Relaxed structures from a DFT study of P on Ru's site at the prismatic ⟨a⟩ edge dislocation in Ru (P63/mmc)

They can include metastable forms and reference structures, such as a clean host or a free molecule. Learned potentials proposed many of the starting structures, and made any amorphous part.

The defect in the dipole's cell (PRu647), relaxed in PBEsol with the first 420 atoms held:
648
Lattice="36.5623 0 0 1.2785 27.9945 0 0 0 8.4954" pbc="T T T"
Ru 19.19 1.385 0.001
Ru 33.139 1.44 0.001
Ru 16.396 1.511 0.001
Ru 13.59 1.647 0.001
Ru 35.95 1.571 0.001
Ru 2.203 1.706 0.001
Ru 5.069 1.844 0.001
Ru 10.767 1.772 0.001
Ru 7.897 1.909 0.001
Ru 26.142 3.534 0.001
Ru 20.654 3.629 0.001
Ru 23.401 3.554 0.001
Ru 28.887 3.576 0.001
Ru 17.89 3.741 0.001
Ru 31.65 3.666 0.001
Ru 34.426 3.784 0.001
Ru 0.657 3.914 0.001
Ru 15.121 3.865 0.001
Ru 12.313 3.998 0.001
Ru 3.474 4.056 0.001
Ru 9.509 4.143 0.001
Ru 6.395 4.243 0.001
Ru 22.066 5.915 0.001
Ru 24.777 5.869 0.001
Ru 27.488 5.876 0.001
Ru 30.207 5.932 0.001
Ru 19.352 6 0.001
Ru 32.933 6.026 0.001
Ru 16.627 6.112 0.001
Ru 35.669 6.143 0.001
Ru 13.882 6.231 0.001
Ru 1.887 6.271 0.001
Ru 4.671 6.44 0
Ru 8.126 6.424 0.002
Ru 11.076 6.373 0.001
Ru 23.445 8.224 0.001
Ru 26.122 8.202 0.002
Ru 28.802 8.229 0.001
Ru 20.774 8.295 0.001
Ru 31.477 8.304 0.001
Ru 18.115 8.397 0.001
Ru 34.137 8.417 0.001
Ru 15.479 8.521 0.001
Ru 36.764 8.554 0.001
Ru 2.775 8.739 0.001
Ru 12.884 8.674 0.001
Ru 5.314 8.927 0
Ru 10.343 8.872 0.001
Ru 7.816 8.973 0
Ru 19.509 10.702 0.001
Ru 16.89 10.828 0.001
Ru 35.343 10.842 0.001
Ru 1.378 11.002 0.001
Ru 14.286 10.968 0.001
Ru 11.699 11.111 0
Ru 3.963 11.15 0
Ru 9.12 11.232 0
Ru 6.54 11.268 0
Ru 18.256 13.143 0.001
Ru 15.657 13.281 0.001
Ru 36.562 13.297 0.001
Ru 2.6 13.446 0.001
Ru 13.059 13.422 0.001
Ru 10.453 13.534 0
Ru 5.211 13.555 0
Ru 7.834 13.588 0
Ru 17.01 15.596 0.001
Ru 1.245 15.732 0.001
Ru 14.404 15.726 0.001
Ru 3.868 15.844 0.001
Ru 11.784 15.834 0.001
Ru 6.508 15.903 0
Ru 9.151 15.898 0
Ru 15.769 18.034 0.001
Ru 2.503 18.141 0.001
Ru 13.133 18.141 0.001
Ru 5.159 18.216 0.001
Ru 7.822 18.243 0
Ru 10.483 18.217 0.001
Ru 14.523 20.439 0.001
Ru 3.776 20.514 0.001
Ru 11.845 20.524 0.001
Ru 6.469 20.566 0.001
Ru 9.158 20.57 0.001
Ru 15.982 22.708 0.001
Ru 2.343 22.786 0.001
Ru 13.249 22.813 0.001
Ru 5.077 22.868 0.001
Ru 7.804 22.904 0.001
Ru 10.526 22.884 0.001
Ru 17.467 24.945 0.001
Ru 37.432 25.022 0.001
Ru 3.651 25.136 0.001
Ru 14.694 25.067 0.001
Ru 6.417 25.216 0.001
Ru 9.171 25.229 0.001
Ru 11.925 25.176 0.001
Ru 18.981 27.157 0.001
Ru 35.924 27.229 0.001
Ru 16.175 27.292 0.001
Ru 2.173 27.36 0.001
Ru 13.38 27.418 0.001
Ru 4.981 27.483 0.001
Ru 10.567 27.534 0.001
Ru 7.786 27.562 0.001
Ru 17.763 0.703 2.125
Ru 14.957 0.839 2.125
Ru 34.579 0.771 2.125
Ru 0.827 0.902 2.125
Ru 3.659 1.037 2.125
Ru 12.157 0.965 2.125
Ru 6.496 1.134 2.125
Ru 9.307 1.102 2.125
Ru 22.014 2.82 2.125
Ru 24.768 2.768 2.125
Ru 27.522 2.782 2.125
Ru 19.245 2.928 2.125
Ru 30.288 2.863 2.125
Ru 16.472 3.05 2.125
Ru 33.07 2.978 2.125
Ru 35.86 3.106 2.125
Ru 2.108 3.243 2.125
Ru 13.678 3.187 2.125
Ru 10.872 3.315 2.124
Ru 4.968 3.399 2.125
Ru 7.934 3.515 2.124
Ru 23.413 5.112 2.125
Ru 26.134 5.093 2.125
Ru 28.861 5.13 2.125
Ru 20.689 5.183 2.125
Ru 31.595 5.213 2.125
Ru 17.957 5.288 2.125
Ru 34.339 5.323 2.125
Ru 0.541 5.446 2.125
Ru 15.217 5.404 2.125
Ru 12.43 5.527 2.125
Ru 3.346 5.568 2.125
Ru 6.318 5.638 2.125
Ru 9.603 5.611 2.124
Ru 24.779 7.427 2.125
Ru 27.469 7.432 2.125
Ru 22.092 7.472 2.125
Ru 30.161 7.484 2.125
Ru 19.414 7.556 2.125
Ru 32.845 7.577 2.125
Ru 16.748 7.666 2.125
Ru 35.508 7.695 2.125
Ru 1.57 7.84 2.125
Ru 14.112 7.795 2.125
Ru 4.108 8.04 2.125
Ru 6.596 8.019 2.122
Ru 11.534 7.96 2.124
Ru 9.025 8.075 2.125
Ru 23.453 9.779 2.125
Ru 20.803 9.855 2.125
Ru 18.169 9.961 2.125
Ru 34.069 9.974 2.125
Ru 15.552 10.085 2.125
Ru 36.681 10.11 2.125
Ru 12.957 10.219 2.124
Ru 2.706 10.267 2.124
Ru 5.28 10.43 2.124
Ru 10.38 10.374 2.124
Ru 7.823 10.495 2.124
Ru 19.533 12.269 2.125
Ru 16.926 12.399 2.125
Ru 35.298 12.409 2.125
Ru 14.328 12.541 2.125
Ru 1.331 12.571 2.125
Ru 3.927 12.704 2.124
Ru 11.735 12.678 2.124
Ru 6.529 12.803 2.124
Ru 9.135 12.777 2.124
Ru 15.679 14.852 2.125
Ru 2.579 14.997 2.124
Ru 13.073 14.981 2.124
Ru 5.198 15.096 2.124
Ru 7.83 15.126 2.124
Ru 10.457 15.081 2.124
Ru 17.046 17.167 2.125
Ru 1.212 17.295 2.125
Ru 14.427 17.294 2.125
Ru 3.847 17.399 2.124
Ru 11.796 17.395 2.124
Ru 6.497 17.454 2.124
Ru 9.149 17.451 2.124
Ru 15.822 19.598 2.125
Ru 2.46 19.695 2.125
Ru 13.163 19.7 2.124
Ru 5.136 19.769 2.124
Ru 7.815 19.795 2.124
Ru 10.493 19.772 2.124
Ru 14.585 21.995 2.125
Ru 3.73 22.066 2.125
Ru 6.45 22.121 2.124
Ru 9.16 22.127 2.124
Ru 11.872 22.081 2.124
Ru 2.289 24.333 2.125
Ru 16.049 24.255 2.125
Ru 5.052 24.422 2.124
Ru 10.537 24.442 2.125
Ru 13.284 24.367 2.125
Ru 7.796 24.463 2.124
Ru 17.544 26.485 2.125
Ru 14.748 26.611 2.125
Ru 37.363 26.559 2.125
Ru 3.606 26.682 2.125
Ru 11.949 26.733 2.125
Ru 6.4 26.777 2.125
Ru 9.174 26.795 2.124
Ru 19.19 1.385 4.249
Ru 33.139 1.44 4.249
Ru 16.396 1.511 4.249
Ru 13.59 1.647 4.249
Ru 35.95 1.571 4.249
Ru 2.203 1.706 4.249
Ru 5.069 1.844 4.248
Ru 10.767 1.772 4.249
Ru 7.897 1.909 4.248
Ru 26.142 3.534 4.249
Ru 20.654 3.629 4.249
Ru 23.401 3.554 4.249
Ru 28.887 3.576 4.249
Ru 17.89 3.741 4.249
Ru 31.65 3.666 4.249
Ru 34.426 3.784 4.249
Ru 0.657 3.914 4.249
Ru 15.121 3.864 4.249
Ru 12.313 3.998 4.249
Ru 3.474 4.056 4.248
Ru 9.509 4.143 4.249
Ru 6.395 4.243 4.249
Ru 22.066 5.915 4.249
Ru 24.777 5.869 4.249
Ru 27.488 5.876 4.249
Ru 30.207 5.932 4.249
Ru 19.352 6 4.249
Ru 32.933 6.026 4.249
Ru 16.627 6.112 4.249
Ru 35.669 6.143 4.249
Ru 13.882 6.231 4.248
Ru 1.887 6.271 4.248
Ru 4.671 6.439 4.248
Ru 8.126 6.424 4.25
Ru 11.076 6.373 4.249
Ru 23.445 8.224 4.249
Ru 26.122 8.202 4.249
Ru 28.802 8.229 4.249
Ru 20.774 8.295 4.249
Ru 31.477 8.304 4.249
Ru 18.115 8.397 4.249
Ru 34.137 8.417 4.249
Ru 15.479 8.521 4.249
Ru 36.764 8.554 4.249
Ru 2.775 8.739 4.248
Ru 12.884 8.674 4.248
Ru 5.314 8.927 4.248
Ru 10.343 8.872 4.249
Ru 7.816 8.973 4.247
Ru 19.509 10.702 4.249
Ru 16.89 10.828 4.249
Ru 35.343 10.842 4.249
Ru 1.378 11.002 4.248
Ru 14.286 10.968 4.249
Ru 11.699 11.111 4.248
Ru 3.963 11.15 4.248
Ru 9.12 11.232 4.248
Ru 6.54 11.268 4.248
Ru 18.256 13.143 4.249
Ru 15.657 13.281 4.249
Ru 36.562 13.297 4.249
Ru 2.6 13.446 4.248
Ru 13.059 13.422 4.248
Ru 10.453 13.534 4.248
Ru 5.211 13.555 4.248
Ru 7.834 13.588 4.248
Ru 17.01 15.596 4.249
Ru 1.245 15.732 4.248
Ru 14.404 15.726 4.248
Ru 3.868 15.844 4.248
Ru 11.784 15.834 4.248
Ru 6.508 15.903 4.248
Ru 9.151 15.898 4.248
Ru 15.769 18.034 4.249
Ru 2.503 18.141 4.248
Ru 13.133 18.141 4.248
Ru 5.159 18.216 4.248
Ru 7.822 18.243 4.248
Ru 10.483 18.217 4.248
Ru 14.523 20.439 4.248
Ru 3.776 20.514 4.248
Ru 11.845 20.524 4.248
Ru 6.469 20.566 4.248
Ru 9.158 20.57 4.248
Ru 15.982 22.708 4.249
Ru 2.343 22.786 4.249
Ru 13.249 22.813 4.248
Ru 5.077 22.868 4.248
Ru 7.804 22.904 4.248
Ru 10.526 22.884 4.248
Ru 17.467 24.945 4.249
Ru 37.432 25.022 4.249
Ru 3.651 25.136 4.249
Ru 14.694 25.067 4.249
Ru 6.417 25.216 4.248
Ru 9.171 25.229 4.248
Ru 11.925 25.176 4.248
Ru 18.981 27.157 4.249
Ru 35.924 27.229 4.249
Ru 16.175 27.292 4.249
Ru 2.173 27.36 4.249
Ru 13.38 27.418 4.249
Ru 4.981 27.483 4.249
Ru 10.567 27.534 4.248
Ru 7.786 27.562 4.248
Ru 17.763 0.703 6.373
Ru 14.957 0.839 6.372
Ru 34.579 0.771 6.373
Ru 0.827 0.902 6.372
Ru 3.659 1.037 6.372
Ru 12.157 0.965 6.373
Ru 6.496 1.134 6.372
Ru 9.307 1.102 6.372
Ru 22.014 2.82 6.373
Ru 24.768 2.768 6.373
Ru 27.522 2.782 6.373
Ru 19.245 2.928 6.373
Ru 30.288 2.863 6.373
Ru 16.472 3.05 6.373
Ru 33.07 2.978 6.373
Ru 35.86 3.106 6.372
Ru 2.108 3.243 6.372
Ru 13.678 3.187 6.373
Ru 10.872 3.315 6.372
Ru 4.968 3.399 6.372
Ru 7.934 3.515 6.372
Ru 23.413 5.112 6.373
Ru 26.134 5.093 6.373
Ru 28.861 5.13 6.373
Ru 20.689 5.183 6.373
Ru 31.595 5.213 6.373
Ru 17.957 5.288 6.373
Ru 34.339 5.323 6.372
Ru 0.541 5.446 6.372
Ru 15.217 5.404 6.373
Ru 12.43 5.527 6.373
Ru 3.346 5.568 6.373
Ru 6.318 5.638 6.373
Ru 9.602 5.611 6.372
Ru 24.779 7.427 6.373
Ru 27.469 7.432 6.373
Ru 22.092 7.472 6.373
Ru 30.161 7.484 6.373
Ru 19.414 7.556 6.373
Ru 32.845 7.577 6.372
Ru 16.748 7.666 6.373
Ru 35.508 7.695 6.373
Ru 1.57 7.84 6.373
Ru 14.112 7.795 6.372
Ru 4.108 8.04 6.372
Ru 6.596 8.019 6.37
Ru 11.534 7.96 6.372
Ru 9.025 8.075 6.372
Ru 23.453 9.779 6.373
Ru 20.803 9.855 6.373
Ru 18.169 9.961 6.373
Ru 34.069 9.974 6.373
Ru 15.552 10.085 6.372
Ru 36.681 10.11 6.372
Ru 12.957 10.219 6.372
Ru 2.706 10.267 6.372
Ru 5.28 10.43 6.371
Ru 10.38 10.374 6.372
Ru 7.823 10.495 6.371
Ru 19.533 12.269 6.373
Ru 16.926 12.399 6.372
Ru 35.298 12.409 6.372
Ru 14.328 12.541 6.372
Ru 1.331 12.571 6.372
Ru 3.927 12.704 6.372
Ru 11.735 12.678 6.372
Ru 6.529 12.803 6.371
Ru 9.135 12.777 6.371
Ru 15.679 14.852 6.372
Ru 2.579 14.997 6.372
Ru 13.073 14.981 6.372
Ru 5.198 15.096 6.371
Ru 7.83 15.126 6.372
Ru 10.457 15.081 6.371
Ru 17.046 17.167 6.372
Ru 1.212 17.295 6.372
Ru 14.427 17.294 6.372
Ru 3.847 17.399 6.372
Ru 11.796 17.395 6.372
Ru 6.497 17.454 6.372
Ru 9.149 17.451 6.372
Ru 15.822 19.598 6.372
Ru 2.46 19.695 6.372
Ru 13.163 19.7 6.372
Ru 5.136 19.769 6.372
Ru 7.815 19.795 6.372
Ru 10.493 19.772 6.372
Ru 14.585 21.995 6.372
Ru 3.73 22.066 6.372
Ru 6.45 22.121 6.372
Ru 9.16 22.127 6.372
Ru 11.872 22.081 6.372
Ru 2.289 24.333 6.372
Ru 16.049 24.255 6.372
Ru 5.052 24.422 6.372
Ru 10.537 24.442 6.372
Ru 13.284 24.367 6.372
Ru 7.796 24.463 6.372
Ru 17.544 26.485 6.372
Ru 14.748 26.611 6.372
Ru 37.363 26.559 6.372
Ru 3.606 26.682 6.372
Ru 11.949 26.733 6.372
Ru 6.4 26.777 6.372
Ru 9.174 26.795 6.372
Ru 24.765 1.197 0.001
Ru 27.537 1.214 0.001
Ru 21.991 1.262 0.001
Ru 30.324 1.308 0.001
Ru 24.787 10.545 0.001
Ru 27.44 10.54 0.002
Ru 22.142 10.603 0.001
Ru 30.09 10.597 0.001
Ru 32.727 10.702 0.001
Ru 23.479 12.918 0.001
Ru 26.104 12.863 0.001
Ru 28.742 12.891 0.002
Ru 20.865 13.021 0.001
Ru 31.359 12.998 0.001
Ru 33.965 13.142 0.001
Ru 24.807 15.225 0.002
Ru 27.412 15.184 0.002
Ru 22.212 15.337 0.001
Ru 30.013 15.288 0.002
Ru 32.602 15.439 0.001
Ru 19.615 15.465 0.001
Ru 35.199 15.593 0.001
Ru 26.131 17.474 0.002
Ru 28.663 17.515 0.002
Ru 23.59 17.65 0.001
Ru 31.212 17.739 0.001
Ru 20.998 17.785 0.002
Ru 18.395 17.912 0.001
Ru 33.81 17.891 0.001
Ru 36.425 18.026 0.001
Ru 25.106 19.992 0.001
Ru 29.69 20.034 0.002
Ru 22.475 20.063 0.001
Ru 19.858 20.207 0.001
Ru 32.326 20.165 0.001
Ru 17.197 20.328 0.001
Ru 34.971 20.307 0.001
Ru 1.089 20.422 0.001
Ru 27.513 22.126 0.002
Ru 24.303 22.376 0.001
Ru 30.611 22.42 0.001
Ru 21.503 22.474 0.001
Ru 18.716 22.59 0.001
Ru 33.384 22.551 0.001
Ru 36.162 22.676 0.001
Ru 26.011 24.462 0.002
Ru 28.901 24.522 0.002
Ru 23.044 24.694 0.002
Ru 20.257 24.812 0.001
Ru 31.843 24.76 0.001
Ru 34.633 24.89 0.001
Ru 27.435 26.848 0.002
Ru 24.631 26.883 0.001
Ru 30.257 26.929 0.001
Ru 21.776 27.036 0.001
Ru 33.111 27.097 0.001
Ru 26.152 0.427 2.125
Ru 23.372 0.458 2.125
Ru 28.947 0.501 2.123
Ru 20.558 0.581 2.125
Ru 31.763 0.638 2.125
Ru 26.114 9.754 2.125
Ru 28.779 9.78 2.125
Ru 31.434 9.856 2.125
Ru 24.784 12.098 2.126
Ru 27.43 12.089 2.124
Ru 22.152 12.166 2.125
Ru 30.071 12.15 2.125
Ru 32.693 12.265 2.125
Ru 26.104 14.401 2.126
Ru 28.73 14.431 2.127
Ru 23.487 14.466 2.126
Ru 31.339 14.549 2.126
Ru 20.883 14.584 2.124
Ru 18.283 14.718 2.125
Ru 33.935 14.706 2.124
Ru 36.533 14.86 2.125
Ru 27.404 16.704 2.138
Ru 24.823 16.763 2.123
Ru 29.982 16.836 2.125
Ru 22.255 16.905 2.121
Ru 19.661 17.036 2.124
Ru 32.554 17.006 2.123
Ru 35.153 17.159 2.125
Ru 23.644 19.162 2.111
Ru 21.082 19.334 2.121
Ru 31.138 19.275 2.113
Ru 33.723 19.448 2.122
Ru 18.475 19.478 2.122
Ru 36.353 19.585 2.123
Ru 22.839 21.637 2.124
Ru 29.272 21.573 2.146
Ru 32.053 21.724 2.126
Ru 20.05 21.769 2.124
Ru 17.308 21.881 2.124
Ru 34.828 21.859 2.125
Ru 1.004 21.972 2.124
Ru 27.497 23.692 2.109
Ru 24.413 23.873 2.122
Ru 30.464 23.942 2.119
Ru 21.617 24.006 2.125
Ru 18.813 24.131 2.124
Ru 33.276 24.087 2.128
Ru 36.075 24.215 2.124
Ru 26.044 26.076 2.124
Ru 28.845 26.122 2.12
Ru 23.158 26.23 2.125
Ru 31.734 26.29 2.125
Ru 20.345 26.352 2.125
Ru 34.549 26.428 2.126
Ru 26.164 19.012 2.166
Ru 28.609 19.059 2.163
Ru 25.72 21.569 2.185
Ru 24.765 1.199 4.249
Ru 27.539 1.216 4.249
Ru 21.991 1.262 4.249
Ru 30.324 1.309 4.249
Ru 24.786 10.544 4.249
Ru 27.44 10.541 4.249
Ru 22.141 10.603 4.249
Ru 30.091 10.596 4.249
Ru 32.727 10.703 4.249
Ru 23.478 12.917 4.249
Ru 26.106 12.865 4.249
Ru 28.74 12.893 4.249
Ru 20.864 13.022 4.249
Ru 31.359 12.998 4.249
Ru 33.964 13.142 4.249
Ru 24.801 15.219 4.249
Ru 27.41 15.182 4.249
Ru 22.206 15.33 4.249
Ru 30.016 15.286 4.249
Ru 32.606 15.434 4.249
Ru 19.613 15.461 4.249
Ru 35.2 15.592 4.249
Ru 26.119 17.488 4.249
Ru 28.666 17.546 4.249
Ru 23.571 17.646 4.249
Ru 31.229 17.74 4.25
Ru 20.993 17.784 4.249
Ru 18.392 17.913 4.249
Ru 33.814 17.892 4.249
Ru 36.428 18.027 4.249
Ru 24.927 19.926 4.248
Ru 22.424 20.05 4.249
Ru 29.832 19.976 4.249
Ru 19.838 20.205 4.249
Ru 32.364 20.157 4.249
Ru 17.196 20.327 4.249
Ru 34.985 20.305 4.249
Ru 1.088 20.421 4.249
Ru 27.579 22.337 4.249
Ru 24.281 22.387 4.249
Ru 30.606 22.432 4.249
Ru 21.495 22.475 4.249
Ru 18.714 22.591 4.249
Ru 33.392 22.553 4.249
Ru 36.163 22.677 4.249
Ru 26.005 24.473 4.25
Ru 28.937 24.569 4.249
Ru 23.048 24.697 4.249
Ru 20.254 24.812 4.249
Ru 31.83 24.759 4.249
Ru 34.64 24.892 4.249
Ru 24.627 26.889 4.249
Ru 27.438 26.852 4.249
Ru 30.263 26.943 4.249
Ru 21.774 27.037 4.249
Ru 33.112 27.098 4.249
Ru 27.357 19.97 4.251
Ru 26.162 19.011 6.332
Ru 28.609 19.059 6.336
Ru 25.722 21.569 6.311
Ru 26.152 0.427 6.373
Ru 23.372 0.458 6.374
Ru 28.947 0.501 6.375
Ru 20.559 0.581 6.373
Ru 31.763 0.638 6.373
Ru 26.114 9.753 6.373
Ru 28.779 9.78 6.373
Ru 31.434 9.856 6.373
Ru 24.784 12.098 6.373
Ru 27.43 12.089 6.374
Ru 22.152 12.165 6.373
Ru 30.071 12.15 6.372
Ru 32.693 12.265 6.373
Ru 26.104 14.401 6.372
Ru 28.73 14.431 6.371
Ru 23.487 14.466 6.372
Ru 31.339 14.549 6.372
Ru 20.883 14.584 6.374
Ru 18.283 14.718 6.373
Ru 33.935 14.706 6.373
Ru 36.534 14.861 6.373
Ru 27.404 16.704 6.361
Ru 24.823 16.762 6.375
Ru 29.981 16.835 6.374
Ru 22.254 16.905 6.376
Ru 19.661 17.036 6.373
Ru 32.554 17.005 6.375
Ru 35.153 17.159 6.373
Ru 23.644 19.163 6.387
Ru 21.082 19.334 6.377
Ru 31.138 19.275 6.385
Ru 33.722 19.448 6.376
Ru 18.475 19.478 6.376
Ru 36.353 19.585 6.375
Ru 22.838 21.637 6.373
Ru 29.273 21.572 6.352
Ru 32.053 21.724 6.372
Ru 20.05 21.769 6.373
Ru 17.309 21.881 6.373
Ru 34.829 21.859 6.373
Ru 1.004 21.972 6.373
Ru 27.499 23.691 6.389
Ru 24.413 23.872 6.375
Ru 30.463 23.942 6.38
Ru 21.617 24.006 6.372
Ru 18.814 24.131 6.373
Ru 33.276 24.087 6.371
Ru 36.075 24.215 6.374
Ru 26.045 26.076 6.374
Ru 28.845 26.122 6.378
Ru 23.158 26.23 6.373
Ru 31.734 26.29 6.373
Ru 20.346 26.352 6.372
Ru 34.549 26.428 6.372
P 27.39 19.7 8.494
